Relaxed point defects in Ba2ScInSe4Te (Cmc21)

Each is one defect in a periodic cell, named by the atoms that it adds and removes. Nearby atoms may have rearranged, and its site needn't be the most stable one. Unless it was free, the lattice is the bulk crystal's, which may come from another functional.

Ba in place of one Sc atom (Ba13In6Sc5Se24Te6, charge -1), relaxed in r2SCAN+rVV10:
54
Lattice="-6.3406 -9.2934 0 6.3406 -9.2934 0 0 0 13.6102" pbc="T T T"
Se 0.009 -13.194 0.508
Se -2.103 -3.895 0.525
Se 2.122 -3.894 0.525
Se 0.014 -1.037 1.722
Se -2.11 -10.347 1.762
Se 2.139 -10.345 1.76
Sc -2.112 -13.185 2.25
Sc 0.015 -3.87 2.247
Sc 2.142 -13.18 2.251
Te -4.252 -6.713 2.476
Te -0.009 -6.7 2.461
Te 4.237 -6.718 2.475
In 0.013 -10.142 3.248
In -4.239 -10.146 3.261
In 4.266 -10.142 3.26
Se 0.01 -12.774 4.092
Se -2.085 -3.472 4.092
Se 2.108 -3.473 4.09
Ba -2.085 -6.788 5.165
Ba 2.075 -6.79 5.163
Ba -0.004 -15.975 5.264
Se -4.26 -9.199 5.608
Se 0 -9.236 5.608
Se 4.266 -9.198 5.608
Ba -2.145 -11.479 6.589
Ba 2.153 -11.475 6.587
Ba 0.005 -2.244 6.641
Se -2.364 -14.62 7.15
Se 2.355 -14.62 7.151
Se -0.002 -5.419 7.287
Se -2.141 -8.197 8.538
Se 2.128 -8.198 8.536
Se -0.007 -17.803 8.578
Sc -2.066 -5.426 9.042
Sc 2.054 -5.426 9.041
Ba -0.007 -14.636 9.16
Te -4.2 -11.878 9.29
Te 4.216 -11.879 9.288
Te 0.011 -11.411 9.266
In -0.005 -8.581 10.031
In -4.205 -8.464 10.087
In 4.19 -8.468 10.089
Se -0.005 -5.848 10.9
Se -3.947 -5.87 11.078
Se 3.935 -5.873 11.077
Ba -2.112 -11.818 12.022
Ba 2.127 -11.818 12.024
Ba 0.005 -2.599 11.976
Se -4.242 -9.411 12.448
Se 0 -9.366 12.482
Se 4.242 -9.41 12.453
Ba -0.002 -16.379 13.404
Ba -2.095 -7.109 13.435
Ba 2.086 -7.109 13.436

Ba in place of one In atom (Ba13In5Sc6Se24Te6, charge -1), relaxed in r2SCAN+rVV10:
54
Lattice="-6.3406 -9.2934 0 6.3406 -9.2934 0 0 0 13.6102" pbc="T T T"
Se -2.056 -4.04 0.474
Se 2.062 -4.04 0.475
Se 0.003 -13.131 0.565
Se -2.47 -10.476 1.499
Se 2.487 -10.473 1.506
Se 0.008 -1.031 1.721
Sc 0.005 -3.842 2.211
Sc -2.155 -13.17 2.268
Sc 2.158 -13.168 2.267
Te -4.203 -6.721 2.49
Te 4.196 -6.721 2.492
Te -0.002 -6.636 2.507
Ba 0.005 -9.882 3.053
In -4.271 -10.165 3.245
In 4.289 -10.178 3.251
Se 0.007 -12.867 4.148
Se -2.08 -3.515 4.124
Se 2.093 -3.511 4.121
Ba -0.004 -16.007 5.209
Ba -2.103 -6.754 5.304
Ba 2.098 -6.752 5.305
Se -4.225 -9.221 5.593
Se 4.229 -9.223 5.594
Se 0.003 -9.113 6
Ba -2.075 -11.489 6.597
Ba 2.084 -11.491 6.597
Ba 0.004 -2.223 6.6
Se -2.119 -14.671 7.362
Se 2.109 -14.675 7.364
Se -0.005 -5.354 7.373
Se -0.01 -17.476 8.517
Se -2.16 -8.226 8.588
Se 2.141 -8.227 8.59
Sc -0.009 -14.674 9.087
Sc -2.119 -5.403 9.097
Sc 2.101 -5.404 9.096
Te -4.216 -11.862 9.274
Te 4.228 -11.862 9.275
Te 0.01 -11.841 9.323
In -0.01 -8.519 10.04
In -4.277 -8.388 10.065
In 4.258 -8.387 10.065
Se -0.007 -5.856 10.926
Se -2.099 -15.055 10.955
Se 2.088 -15.056 10.956
Ba -2.151 -11.85 12.046
Ba 2.161 -11.85 12.05
Ba 0.004 -2.587 12.008
Se -4.295 -9.367 12.378
Se -0.001 -9.418 12.432
Se 4.295 -9.367 12.377
Ba -0.004 -16.323 13.439
Ba -2.131 -7.159 13.408
Ba 2.127 -7.161 13.409

Sc in place of one Se atom (Ba12In6Sc7Se23Te6, charge +1), loosely relaxed in r2SCAN+rVV10:
54
Lattice="-6.3406 -9.2934 0 6.3406 -9.2934 0 0 0 13.6102" pbc="T T T"
Se 0.006 -13.151 0.555
Se -2.089 -3.865 0.578
Se 2.098 -3.859 0.584
Se 2.179 -10.327 1.845
Se 0.03 -1.062 1.818
Se -2.146 -10.337 1.855
Sc -2.094 -13.117 2.258
Sc 2.114 -13.115 2.254
Sc 0.007 -3.866 2.278
Te -4.09 -6.768 2.392
Te 4.067 -6.767 2.383
Te -0.038 -6.755 2.503
In 0.018 -9.669 3.157
In 4.303 -9.999 3.336
In -4.263 -10.005 3.364
Se 0.02 -12.697 4.076
Se -2.13 -3.452 4.15
Se 2.155 -3.471 4.154
Ba -0.01 -15.742 4.674
Ba 2.135 -6.795 5.324
Ba -2.17 -6.808 5.36
Se 0.002 -9.247 5.67
Se 4.437 -9.166 5.826
Se -4.404 -9.209 5.856
Ba -2.072 -11.63 6.525
Ba 0.015 -2.57 6.541
Ba 2.11 -11.606 6.559
Se -1.846 -15.006 7.41
Se -0.016 -5.586 7.409
Sc -0.001 -17.221 7.502
Se 1.758 -15.067 7.452
Se -2.093 -8.228 8.646
Se 2.174 -8.262 8.671
Te -4.165 -12.032 9.2
Te 4.231 -11.972 9.194
Sc -2.123 -5.55 9.243
Sc 2.059 -5.591 9.188
Te 0.001 -11.717 9.264
Sc -0.068 -14.471 9.413
In -4.543 -8.982 9.627
In 4.629 -8.384 9.944
In 0.021 -8.656 10.039
Se -2.158 -14.972 11.035
Se 2.052 -14.98 10.98
Se -0.012 -5.801 10.96
Ba 2.168 -11.786 12.016
Ba -0.006 -2.531 11.989
Ba -2.155 -11.761 12.058
Se -4.268 -9.347 12.22
Se 4.245 -9.326 12.343
Se 0.001 -9.39 12.484
Ba -2.148 -7.073 13.223
Ba 2.088 -7.069 13.284
Ba 0.016 -16.379 13.359

Sc in place of one Se atom (Ba12In6Sc7Se23Te6, charge +3), relaxed in r2SCAN+rVV10:
54
Lattice="-6.3406 -9.2934 0 6.3406 -9.2934 0 0 0 13.6102" pbc="T T T"
Se 0.003 -12.613 0.498
Sc 0.022 -9.811 0.64
Se -2.073 -3.838 0.562
Se 2.093 -3.824 0.564
Se 0.021 -1.124 1.779
Se -2.131 -10.438 1.997
Se 2.175 -10.445 1.995
Te -0.004 -7.27 2.027
Te -4.275 -6.704 2.298
Te 4.239 -6.706 2.286
Sc 0.013 -3.822 2.312
Sc 2.308 -13.153 2.354
Sc -2.281 -13.147 2.352
In -4.32 -9.419 3.101
In 4.36 -9.413 3.096
In 0.02 -10.275 3.671
Se 0.012 -12.901 4.114
Se -2.052 -3.653 4.095
Se 2.077 -3.646 4.097
Ba -2.101 -6.764 5.223
Ba 2.093 -6.761 5.225
Ba -0.008 -16.027 5.348
Se -4.213 -9.216 5.608
Se 4.212 -9.221 5.604
Se 0.006 -9.186 5.891
Ba 0.007 -2.296 6.366
Ba -2.139 -11.581 6.577
Ba 2.152 -11.592 6.579
Se -0.009 -5.438 7.341
Se -2.167 -14.735 7.358
Se 2.151 -14.742 7.353
Se -0.02 -17.444 8.656
Se -1.971 -8.245 8.895
Se 1.941 -8.232 8.895
Sc -0.012 -14.682 9.101
Sc -2.096 -5.504 9.089
Sc 2.072 -5.492 9.093
Te -4.321 -11.815 9.16
Te 4.341 -11.821 9.165
Te 0.009 -11.771 9.278
In -4.225 -8.975 9.912
In 4.189 -8.988 9.91
In -0.007 -8.926 10.675
Se -2.083 -14.975 10.862
Se 2.065 -14.988 10.86
Se -0.015 -5.665 10.939
Ba 2.24 -11.962 11.835
Ba -2.229 -11.945 11.831
Ba 0.004 -2.468 12.039
Se -4.152 -9.354 12.464
Se 4.129 -9.353 12.466
Ba -2.224 -6.81 12.999
Ba 2.202 -6.793 12.994
Ba -0.011 -16.287 13.073

Sc in place of one Se atom (Ba12In6Sc7Se23Te6, charge +5), loosely relaxed in r2SCAN+rVV10:
54
Lattice="-6.3406 -9.2934 0 6.3406 -9.2934 0 0 0 13.6102" pbc="T T T"
Se -1.819 -3.905 0.421
Se 2.033 -3.881 0.515
Se 0.098 -13.013 1.072
Se 2.384 -10.225 1.504
Se -2.322 -10.144 1.543
Se 0.057 -0.78 1.912
Sc 2.676 -12.886 2.073
Sc -2.446 -12.765 2.229
Sc 0.101 -3.566 2.293
In 0.05 -9.647 2.574
Te -4.206 -6.455 2.6
Te -0.131 -6.876 2.693
Te -1.985 -15.574 2.836
In 4.21 -10.125 3.303
In -4.13 -9.981 3.386
Sc 0.228 -14.037 3.742
Se -1.957 -3.418 4.101
Se 2.056 -3.349 4.162
Se -0.054 -11.507 4.367
Ba 2.006 -6.55 5.329
Ba -0.163 -16.941 5.484
Ba -2.345 -6.446 5.505
Se 3.637 -9.267 5.569
Se -3.87 -9.262 5.777
Se 1.162 -14.343 6.341
Ba -2.113 -11.688 6.822
Ba -0.011 -2.189 6.774
Ba 2.023 -11.438 6.966
Se -2.235 -14.817 7.382
Se -0.012 -5.352 7.452
Se -0.017 -17.562 8.609
Se 2.079 -8.222 8.618
Se -2.057 -8.147 8.617
Sc -0.142 -14.708 8.982
Sc 2.14 -5.399 9.198
Te 4.249 -11.962 9.347
Te -4.201 -11.842 9.358
Sc -1.742 -5.456 9.44
Te -0.054 -11.864 9.475
In -4.208 -8.435 10.071
In 4.204 -8.364 10.122
In 0.032 -8.603 10.151
Se 2.112 -15.039 10.654
Se -2.071 -15.027 10.961
Se 0.163 -5.829 11.142
Ba 0.064 -2.357 11.943
Ba 2.17 -11.813 12.021
Ba -2.137 -11.762 12.085
Se 4.286 -9.297 12.451
Se -4.244 -9.249 12.454
Se 0.047 -9.386 12.564
Ba 0.03 -16.209 13.395
Ba -2.099 -7.087 13.375
Ba 2.183 -7.092 13.539

Sc in place of one Se atom (Ba12In6Sc7Se23Te6, charge -1), loosely relaxed in r2SCAN+rVV10:
54
Lattice="-6.3406 -9.2934 0 6.3406 -9.2934 0 0 0 13.6102" pbc="T T T"
Se 0.046 -13.231 0.492
Se -2.064 -3.891 0.553
Se 2.112 -3.897 0.562
Se -2.059 -10.443 1.618
Se 2.199 -10.323 1.821
Se 0.124 -1.093 1.854
Sc 2.112 -13.105 2.222
Sc -2.079 -13.086 2.255
Sc 0.049 -3.796 2.302
Te 4.118 -6.792 2.398
Te -4.081 -6.668 2.37
Te -0.036 -6.757 2.502
In -0.035 -9.682 3.025
In 4.356 -10.003 3.271
In -4.036 -9.83 3.532
Se -0.004 -12.757 4.07
Se -2.136 -3.479 4.135
Se 2.168 -3.582 4.17
Ba 0.059 -15.847 4.704
Ba 2.104 -6.801 5.305
Ba -2.241 -6.944 5.394
Se -0.037 -9.302 5.567
Se 4.326 -9.194 5.771
Ba -2.195 -11.561 6.537
Ba 2.066 -11.61 6.504
Ba -0.018 -2.53 6.501
Se -4.618 -9.124 6.584
Se -1.84 -14.947 7.421
Se 1.843 -14.863 7.407
Se -0.024 -5.567 7.373
Sc -0.224 -17.164 7.584
Se 2.077 -8.268 8.628
Se -2.199 -8.235 8.743
Te -4.223 -12.057 9.238
Te 4.193 -12.009 9.202
Sc -2.051 -5.571 9.17
Sc 2.158 -5.568 9.206
Te 0.003 -11.694 9.26
Sc 0.067 -14.471 9.411
In 4.499 -8.997 9.726
In -4.727 -8.187 9.892
In -0.021 -8.546 10.067
Se -2.055 -15.015 10.993
Se 0.03 -5.78 10.976
Se 2.197 -14.894 11.054
Ba -2.134 -11.783 12.028
Ba 0.025 -2.498 12.034
Ba 2.166 -11.756 12.068
Se -4.238 -9.302 12.23
Se 4.241 -9.352 12.301
Se 0.025 -9.368 12.472
Ba -2.108 -7.089 13.287
Ba 2.142 -7.073 13.277
Ba 0.008 -16.415 13.361

Sc in place of one Se atom (Ba12In6Sc7Se23Te6, charge +2, atomic moments summing to 0.7 μB), loosely relaxed in r2SCAN+rVV10:
54
Lattice="-6.3406 -9.2934 0 6.3406 -9.2934 0 0 0 13.6102" pbc="T T T"
Se 0.004 -13.148 0.556
Se -2.092 -3.864 0.577
Se 2.106 -3.87 0.578
Se 2.174 -10.322 1.842
Se 0.03 -1.065 1.816
Se -2.144 -10.332 1.85
Sc -2.097 -13.11 2.259
Sc 2.116 -13.105 2.256
Sc 0.009 -3.873 2.279
Te -4.072 -6.772 2.38
Te 4.055 -6.773 2.377
Te -0.03 -6.755 2.5
In 0.017 -9.669 3.165
In -4.261 -9.988 3.345
In 4.301 -9.98 3.322
Se 0.019 -12.678 4.075
Se -2.136 -3.445 4.146
Se 2.155 -3.46 4.151
Ba -0.003 -15.72 4.635
Ba -2.163 -6.794 5.33
Ba 2.139 -6.789 5.307
Se -0.001 -9.237 5.68
Se -4.427 -9.186 5.848
Se 4.441 -9.164 5.829
Ba -2.078 -11.617 6.514
Ba 0.005 -2.59 6.506
Ba 2.102 -11.6 6.551
Sc -0.009 -17.209 7.428
Se 1.762 -15.071 7.441
Se -1.817 -15.042 7.429
Se -0.009 -5.603 7.421
Se 2.17 -8.278 8.67
Se -2.159 -8.24 8.652
Te -4.189 -11.964 9.195
Te 4.231 -11.962 9.193
Sc 2.059 -5.569 9.184
Sc -2.12 -5.53 9.233
Te -0.006 -11.699 9.256
Sc -0.01 -14.435 9.399
In -4.536 -8.895 9.784
In 4.569 -8.499 9.952
In -0.007 -8.645 10.057
Se -0.004 -5.821 10.947
Se -2.116 -15.046 10.987
Se 2.075 -15.008 10.976
Ba 2.16 -11.798 12.018
Ba -0.004 -2.566 12.006
Ba -2.145 -11.795 12.052
Se -4.269 -9.362 12.303
Se 4.267 -9.351 12.359
Se -0.007 -9.402 12.488
Ba -2.126 -7.065 13.25
Ba 2.09 -7.079 13.29
Ba 0.012 -16.362 13.383

Sc in place of one Se atom (Ba12In6Sc7Se23Te6, charge +4, atomic moments summing to 0.7 μB), loosely relaxed in r2SCAN+rVV10:
54
Lattice="-6.3406 -9.2934 0 6.3406 -9.2934 0 0 0 13.6102" pbc="T T T"
Se -1.807 -3.938 0.422
Se 2.053 -3.87 0.54
Se 0.082 -13.017 1.007
Se 2.378 -10.239 1.533
Se -2.315 -10.134 1.519
Se 0.03 -0.812 1.911
Sc 2.605 -12.973 2.068
Sc -2.387 -12.759 2.285
Sc 0.093 -3.596 2.291
In 0.049 -9.658 2.564
Te -4.198 -6.579 2.58
Te -0.094 -6.869 2.681
Te -1.935 -15.537 2.797
In 4.201 -10.184 3.333
In -4.136 -9.941 3.357
Sc 0.397 -13.951 3.806
Se -1.982 -3.454 4.125
Se 2.036 -3.326 4.18
Se -0.275 -11.468 4.381
Ba 2.058 -6.515 5.284
Ba -0.163 -16.865 5.412
Ba -2.307 -6.49 5.472
Se 3.684 -9.255 5.594
Se -3.924 -9.255 5.773
Se 1.283 -14.371 6.454
Ba -0.039 -2.19 6.741
Ba -2.188 -11.659 6.873
Ba 1.975 -11.395 6.918
Se -2.217 -14.799 7.379
Se 0.002 -5.368 7.433
Se -0.02 -17.554 8.578
Se -2.062 -8.151 8.613
Se 2.083 -8.222 8.61
Sc -0.106 -14.7 8.964
Sc 2.143 -5.409 9.192
Te 4.228 -11.956 9.331
Te -4.251 -11.859 9.394
Sc -1.746 -5.447 9.415
Te -0.056 -11.851 9.47
In 0.034 -8.589 10.149
In -4.224 -8.431 10.061
In 4.215 -8.358 10.113
Se 2.124 -15.037 10.662
Se -2.062 -15.029 10.95
Se 0.158 -5.829 11.126
Ba 2.171 -11.82 12.045
Ba 0.047 -2.37 11.985
Ba -2.133 -11.775 12.11
Se -4.25 -9.252 12.438
Se 4.273 -9.294 12.442
Se 0.058 -9.374 12.56
Ba 0.026 -16.207 13.427
Ba -2.098 -7.091 13.386
Ba 2.202 -7.067 13.565

Sc in place of one Te atom (Ba12In6Sc7Se24Te5, charge +1), loosely relaxed in r2SCAN+rVV10:
54
Lattice="-6.3406 -9.2934 0 6.3406 -9.2934 0 0 0 13.6102" pbc="T T T"
Se 2.139 -4.125 0.649
Se -1.981 -3.924 0.623
Se 0.16 -13.341 0.714
Se 0.136 -1.219 1.697
Se -2.021 -10.546 1.796
Se 2.151 -10.488 1.754
Sc 2.275 -13.208 2.398
Te -4.08 -6.841 2.443
Te 4.214 -6.836 2.366
Sc 0.068 -3.926 2.401
Sc -2.022 -13.233 2.457
Te 0.041 -6.876 2.457
In 4.333 -9.698 2.951
In -4.139 -9.699 3.07
In 0.056 -9.706 3.138
Se 0.115 -12.871 4.152
Se -2.013 -3.608 4.192
Se 2.184 -3.632 4.173
Ba 0.044 -16.037 5.192
Ba 2.194 -6.762 5.285
Se 4.348 -9.28 5.428
Ba -2.125 -6.712 5.391
Se -4.174 -9.266 5.566
Se 0.023 -9.224 5.66
Ba -2.053 -11.58 6.271
Ba 2.231 -11.447 6.373
Ba 0.093 -2.297 6.536
Se -1.978 -14.573 7.368
Se 1.94 -14.431 7.433
Se 0.019 -5.509 7.485
Se -0.198 -17.766 8.059
Se 2.437 -8.199 8.359
Se -2.995 -7.941 8.701
Sc -0.01 -15.307 9.048
Sc 2.292 -5.564 9.097
In 0.01 -8.389 9.201
Sc -2.286 -5.362 9.235
Te -3.835 -11.889 9.302
Te 4.211 -11.797 9.252
In 4.373 -8.866 9.906
Sc -2.257 -9.727 10.276
In -5.06 -8.14 10.464
Se -2.048 -15.259 10.92
Se 0.088 -5.899 10.876
Se 2.215 -14.749 11.149
Se -0.148 -9.661 11.932
Ba 0.166 -2.668 12.052
Ba 2.221 -11.785 12.224
Ba -1.996 -12.384 12.383
Se -3.854 -9.538 12.399
Se 4.4 -9.435 12.392
Ba 2.084 -7.295 13.216
Ba -1.975 -7.023 13.264
Ba 0.11 -16.432 13.433

Sc in place of one Te atom (Ba12In6Sc7Se24Te5, charge +3), relaxed in r2SCAN+rVV10:
54
Lattice="-6.3406 -9.2934 0 6.3406 -9.2934 0 0 0 13.6102" pbc="T T T"
Se 0.062 -13.082 0.629
Se -2.085 -3.846 0.623
Se 2.161 -3.832 0.645
Se 2.164 -10.31 1.766
Se 0.036 -1.061 1.822
Se -2.038 -10.323 1.902
Sc -2.07 -13.106 2.431
Sc 2.173 -13.035 2.407
Te -4.257 -6.676 2.438
Sc 0.039 -3.775 2.41
Te 0.038 -6.724 2.464
Te 4.263 -6.717 2.459
In -4.22 -9.491 3.109
In 0.117 -9.606 3.2
In 4.269 -9.603 3.166
Se 0.066 -12.755 4.179
Se -2.094 -3.459 4.167
Se 2.154 -3.508 4.172
Ba -2.073 -6.683 5.209
Ba 0.031 -15.936 5.259
Ba 2.152 -6.648 5.265
Se -4.234 -9.108 5.627
Se 0.075 -9.102 5.684
Se 4.241 -9.122 5.666
Ba -2.086 -11.347 6.218
Ba 0.008 -2.186 6.387
Ba 2.132 -11.442 6.572
Se -2.079 -14.599 7.438
Se 2.283 -14.635 7.352
Se 0.006 -5.347 7.412
Se 0.039 -17.401 8.636
Se 2.023 -8.273 8.727
Se -1.958 -8.223 8.706
Sc 0.522 -14.802 9.143
Sc 1.809 -5.695 9.227
Sc -2.005 -5.518 9.166
Te 4.325 -11.808 9.276
Te -4.325 -11.677 9.27
Sc -2.03 -13.049 9.362
Se 0.22 -12.027 9.388
In 4.238 -9.006 9.893
In -4.129 -8.599 10.026
In -0.002 -8.735 10.609
Se 2.281 -15.026 11.018
Se -2.229 -14.836 11.087
Se -0.034 -5.763 11.087
Ba 2.181 -11.812 12.109
Ba 0.022 -2.46 12.21
Se 4.202 -9.248 12.424
Ba -2.056 -11.56 12.465
Se -4.225 -9.239 12.48
Ba -0.019 -16.219 13.308
Ba 2.138 -6.962 13.409
Ba -2.106 -6.97 13.457

Sc in place of one Te atom (Ba12In6Sc7Se24Te5, charge +5), loosely relaxed in r2SCAN+rVV10:
54
Lattice="-6.3406 -9.2934 0 6.3406 -9.2934 0 0 0 13.6102" pbc="T T T"
Se 0.075 -13.141 0.691
Se -2.042 -3.891 0.674
Se 2.152 -3.88 0.661
Se 2.164 -10.319 1.78
Se 0.04 -1.084 1.81
Se -2.039 -10.36 2.007
Sc 0.053 -3.797 2.45
Sc -2.061 -13.153 2.471
Sc 2.159 -13.027 2.458
Te -4.252 -6.662 2.462
Te 0.038 -6.748 2.493
Te 4.252 -6.749 2.494
In -4.249 -9.449 3.09
In 4.282 -9.675 3.187
In 0.141 -9.572 3.229
Se 0.078 -12.758 4.204
Se 2.137 -3.55 4.188
Se -2.09 -3.447 4.201
Ba 0.011 -15.942 5.207
Ba -2.121 -6.639 5.218
Ba 2.178 -6.638 5.272
Se -4.299 -9.098 5.605
Se 0.072 -9.07 5.728
Se 4.256 -9.15 5.672
Ba -2.137 -11.292 6.062
Ba 0.022 -2.216 6.406
Ba 2.112 -11.439 6.554
Se 2.064 -14.592 7.44
Se -1.867 -14.392 7.47
Se 0.007 -5.386 7.493
Se -2.265 -8.182 8.378
Se 2.361 -8.067 8.439
Se 0.08 -17.749 8.588
Sc 0.235 -15.249 9.146
Sc -2.207 -5.495 9.099
Sc 1.918 -5.523 9.214
Te 4.289 -11.913 9.305
Sc -1.777 -12.774 9.397
Te -4.285 -11.822 9.353
In 0.025 -8.474 9.504
Se 0.088 -11.071 9.879
In 4.237 -9.144 9.912
In -4.125 -8.554 10.144
Se 2.154 -15.117 10.982
Se -1.908 -14.733 11.004
Se -0.012 -6.233 11.024
Ba 2.229 -11.958 12.233
Ba 0.027 -2.459 12.288
Se 4.137 -9.273 12.417
Se -4.193 -9.277 12.542
Ba -2.053 -11.589 12.624
Ba -0.022 -16.28 13.41
Ba -2.127 -6.969 13.531
Ba 2.18 -6.954 13.476

Sc in place of one Te atom (Ba12In6Sc7Se24Te5, charge +2, atomic moments summing to 0.6 μB), relaxed in r2SCAN+rVV10:
54
Lattice="-6.3406 -9.2934 0 6.3406 -9.2934 0 0 0 13.6102" pbc="T T T"
Se 0.063 -13.07 0.62
Se -2.088 -3.834 0.617
Se 2.161 -3.822 0.636
Se 2.165 -10.308 1.767
Se 0.037 -1.064 1.827
Se -2.039 -10.325 1.896
Sc -2.073 -13.11 2.422
Sc 2.173 -13.034 2.398
Te -4.251 -6.673 2.433
Sc 0.039 -3.784 2.405
Te 0.035 -6.725 2.451
Te 4.262 -6.716 2.455
In -4.216 -9.48 3.108
In 0.114 -9.606 3.201
In 4.269 -9.599 3.173
Se 0.064 -12.749 4.174
Se -2.096 -3.454 4.163
Se 2.157 -3.506 4.167
Ba -2.064 -6.663 5.238
Ba 0.039 -15.922 5.277
Ba 2.144 -6.637 5.284
Se -4.231 -9.114 5.63
Se 0.076 -9.111 5.688
Se 4.245 -9.126 5.675
Ba -2.084 -11.356 6.229
Ba 0.012 -2.207 6.398
Ba 2.135 -11.458 6.589
Se 2.282 -14.64 7.347
Se -2.091 -14.601 7.414
Se 0.005 -5.34 7.381
Se 0.039 -17.407 8.651
Se -1.949 -8.256 8.728
Se 2.013 -8.296 8.743
Sc 0.524 -14.796 9.151
Sc 1.801 -5.688 9.232
Sc -1.985 -5.533 9.174
Te 4.332 -11.801 9.278
Te -4.317 -11.66 9.281
Sc -2.04 -13.072 9.356
Se 0.204 -12.019 9.378
In 4.23 -9.004 9.897
In -4.127 -8.592 10.04
In 0.005 -8.727 10.641
Se 2.274 -15.027 11.036
Se -2.223 -14.84 11.101
Se -0.038 -5.768 11.118
Ba 2.175 -11.818 12.081
Ba 0.019 -2.475 12.194
Ba -2.052 -11.56 12.441
Se 4.206 -9.256 12.427
Se -4.231 -9.25 12.49
Ba -0.015 -16.202 13.281
Ba -2.108 -6.95 13.413
Ba 2.139 -6.943 13.368

Sc in place of one Te atom (Ba12In6Sc7Se24Te5, charge +4, atomic moments summing to 0.5 μB), relaxed in r2SCAN+rVV10:
54
Lattice="-6.3406 -9.2934 0 6.3406 -9.2934 0 0 0 13.6102" pbc="T T T"
Se 0.068 -13.1 0.649
Se -2.077 -3.862 0.645
Se 2.158 -3.829 0.655
Se 2.164 -10.305 1.774
Se 0.034 -1.051 1.825
Se -2.034 -10.318 1.918
Sc 2.164 -13.024 2.429
Sc 0.041 -3.765 2.432
Sc -2.06 -13.106 2.452
Te -4.263 -6.663 2.465
Te 0.053 -6.715 2.471
Te 4.269 -6.71 2.484
In -4.222 -9.481 3.114
In 0.122 -9.585 3.207
In 4.269 -9.614 3.182
Se 0.065 -12.753 4.193
Se 2.153 -3.5 4.176
Se -2.09 -3.446 4.178
Ba -2.08 -6.661 5.205
Ba 0.024 -15.935 5.268
Ba 2.161 -6.635 5.265
Se -4.241 -9.099 5.63
Se 0.076 -9.089 5.693
Se 4.244 -9.122 5.678
Ba -2.096 -11.333 6.21
Ba 0.015 -2.179 6.396
Ba 2.134 -11.45 6.551
Se -2.046 -14.555 7.446
Se 2.238 -14.639 7.397
Se 0.002 -5.352 7.427
Se 0.047 -17.442 8.628
Se -2.083 -8.241 8.58
Se 2.147 -8.238 8.595
Sc 0.443 -14.849 9.184
Sc 1.826 -5.642 9.205
Sc -2.045 -5.491 9.15
Te 4.317 -11.844 9.294
Te -4.367 -11.736 9.316
Sc -2.01 -12.983 9.361
Se 0.208 -11.857 9.439
In 4.272 -9.046 9.91
In 0.014 -8.733 10.106
In -4.164 -8.552 10.09
Se 2.262 -15.054 11.025
Se -2.106 -14.825 11.056
Se -0.031 -5.962 11.064
Ba 2.201 -11.87 12.155
Ba 0.011 -2.464 12.25
Se 4.163 -9.259 12.427
Ba -2.066 -11.605 12.504
Se -4.205 -9.26 12.509
Ba -0.02 -16.251 13.361
Ba 2.178 -6.921 13.43
Ba -2.116 -6.97 13.507

Sc in place of one Ba atom (Ba11In6Sc7Se24Te6, charge +1), relaxed in r2SCAN+rVV10:
54
Lattice="-6.3406 -9.2934 0 6.3406 -9.2934 0 0 0 13.6102" pbc="T T T"
Sc 0.006 -16.414 0.316
Se 0.009 -13.659 0.342
Se -2.109 -3.878 0.521
Se 2.127 -3.876 0.521
Se -2.073 -10.465 1.709
Se 2.108 -10.464 1.712
Se 0.019 -1.138 1.776
Sc -2.072 -13.256 2.214
Sc 2.101 -13.255 2.214
Sc 0.015 -3.97 2.238
Te -4.297 -6.869 2.319
Te 4.301 -6.871 2.312
Te -0.008 -6.826 2.415
In 0.016 -10.048 3.206
In -4.183 -10.319 3.251
In 4.219 -10.319 3.253
Se 0.014 -12.834 4.001
Se -2.133 -3.616 4.09
Se 2.156 -3.618 4.088
Ba -0.001 -16.058 5.21
Ba -2.124 -6.797 5.209
Ba 2.123 -6.795 5.207
Se -4.224 -9.258 5.55
Se 0.007 -9.251 5.614
Se 4.232 -9.257 5.551
Ba -2.111 -11.531 6.593
Ba 2.128 -11.533 6.597
Ba 0.006 -2.23 6.627
Se -2.115 -14.682 7.286
Se 2.116 -14.684 7.286
Se -0.001 -5.403 7.294
Se -0.009 -17.451 8.554
Se -2.176 -8.192 8.641
Se 2.161 -8.194 8.639
Sc -0.005 -14.634 9.054
Sc -2.117 -5.351 9.063
Sc 2.109 -5.35 9.061
Te -4.213 -11.776 9.309
Te 0.011 -11.774 9.291
Te 4.243 -11.776 9.312
In -0.007 -8.497 10.045
In -4.317 -8.277 10.16
In 4.299 -8.279 10.161
Se -2.128 -14.938 10.868
Se 2.121 -14.939 10.872
Se -0.003 -5.747 10.878
Ba -2.141 -11.752 12.036
Ba 2.161 -11.748 12.037
Ba 0.007 -2.465 12.037
Se 0.002 -9.336 12.454
Se -4.48 -9.069 12.586
Se 4.488 -9.063 12.588
Ba -2.117 -6.975 13.261
Ba 2.116 -6.974 13.262
